Relaxed surfaces of AgBSe2 (Cc)

Miller indices refer to the conventional cell with roughly a = 9.1 Å, b = 8.2 Å, c = 5.7 Å, beta = 134.2°. A slab's termination, or an adsorbate's site, needn't be the most stable one. Unless it was free, the lattice is the bulk crystal's, which may come from another functional.

A (001) slab (6 Ag, 6 B and 12 Se atoms), relaxed in r2SCAN+rVV10 with the first 8 atoms held:
24
Lattice="6.0724 0 0 -0.5865 6.044 0 0 0 25.2459" pbc="T T F"
Se 4.216 2.733 11.282
Ag 5.147 5.274 11.505
B 2.271 2.094 11.627
Se 2.091 0.031 11.923
Se 1.561 3.047 13.323
Ag 5.194 1.874 13.546
B 2.009 5.045 13.668
Se 4.045 5.423 13.964
Se 0.707 5.646 6.816
Ag 2.406 1.759 7.774
Se 4.825 3.093 7.808
B 5.398 5.067 8.021
Se 4.79 0.083 9.233
Ag 1.564 5.153 9.254
B 5.24 2.109 9.578
Se 1.18 2.591 9.927
Se 0.977 5.587 15.353
B 5.079 4.972 15.705
Ag 2.046 2.124 15.916
Se 4.682 2.924 15.977
B 5.812 1.868 17.231
Ag 2.194 4.64 17.47
Se 4.625 5.946 17.461
Se 1.144 2.445 18.403
